Relaxed structures: Pn-3m Ag2O(100) on P42/mnm TiO2(100)

3 cells of Ag2O(100) on 5 of TiO2(100), with [010] along [010]; the film is strained by +4.2% and −3.0% in the plane and −1.2% along its normal. The learned potential PET-MAD placed the film on the substrate, for up to three pairs of terminations. DFT then relaxed up to 6 Å on each side of the interface, with the rest of the substrate held and the rest of the film rigid, and the same atoms of each slab alone.

The strained slab of Pn-3m Ag2O(100) alone (60 Ag and 30 O atoms), relaxed in r2SCAN+rVV10:
90
Lattice="0 4.5875 0 -14.787 0 0 0 0 35.84" pbc="T T F"
Ag -7.976 1.649 7.044
O -5.882 1.596 7.338
Ag -11.934 2.574 7.274
O -10.128 1.376 7.363
Ag -2.254 2.393 7.531
O -0.423 1.279 7.758
Ag -4.713 2.629 8.616
Ag -11.297 0.273 8.735
Ag -14.125 2.578 8.848
Ag -6.519 0.307 8.879
Ag -1.634 0.122 8.984
Ag -9.484 2.565 9.076
O -3.228 3.566 9.788
O -12.808 3.863 9.828
O -7.968 3.775 9.942
Ag -4.448 0.117 11.021
Ag -11.759 2.539 11.037
Ag -9.256 0.231 11.113
Ag -14.161 0.268 11.05
Ag -2.1 2.372 11.057
Ag -6.873 2.509 11.095
O -10.658 1.237 12.211
O -5.729 1.237 12.211
O -0.8 1.237 12.211
Ag -11.89 0.089 13.377
Ag -6.961 0.089 13.377
Ag -2.032 0.089 13.377
Ag -14.354 2.384 13.377
Ag -9.425 2.384 13.377
Ag -4.496 2.384 13.377
O -13.123 3.531 14.547
O -8.194 3.531 14.547
O -3.264 3.531 14.547
Ag -14.355 0.091 15.716
Ag -9.426 0.091 15.716
Ag -4.497 0.091 15.716
Ag -11.887 2.381 15.709
Ag -6.958 2.381 15.709
Ag -2.029 2.381 15.709
O -10.658 1.237 16.883
O -5.729 1.237 16.883
O -0.8 1.237 16.883
Ag -11.89 0.089 18.049
Ag -6.961 0.089 18.049
Ag -2.032 0.089 18.049
Ag -14.354 2.384 18.049
Ag -9.425 2.384 18.049
Ag -4.496 2.384 18.049
O -13.123 3.531 19.218
O -8.194 3.531 19.218
O -3.264 3.531 19.218
Ag -14.355 0.091 20.387
Ag -9.426 0.091 20.387
Ag -4.497 0.091 20.387
Ag -11.887 2.381 20.38
Ag -6.958 2.381 20.38
Ag -2.029 2.381 20.38
O -10.658 1.237 21.554
O -5.729 1.237 21.554
O -0.8 1.237 21.554
Ag -11.89 0.089 22.72
Ag -6.961 0.089 22.72
Ag -2.032 0.089 22.72
Ag -14.354 2.384 22.721
Ag -9.425 2.384 22.721
Ag -4.496 2.384 22.721
O -13.123 3.531 23.89
O -8.194 3.531 23.89
O -3.264 3.531 23.89
Ag -14.35 0.114 25.058
Ag -9.421 0.114 25.058
Ag -4.492 0.114 25.058
Ag -11.857 2.4 25.067
Ag -6.928 2.4 25.067
Ag -1.999 2.4 25.067
O -10.604 1.292 26.269
O -5.675 1.292 26.269
O -0.746 1.292 26.269
Ag -14.059 2.352 27.302
Ag -9.13 2.352 27.302
Ag -4.201 2.352 27.302
Ag -11.793 4.573 27.378
Ag -6.864 4.573 27.378
Ag -1.935 4.573 27.378
O -12.776 3.281 28.6
O -7.847 3.281 28.6
O -2.918 3.281 28.6
Ag -14.411 0.096 28.822
Ag -9.482 0.096 28.822
Ag -4.553 0.096 28.822
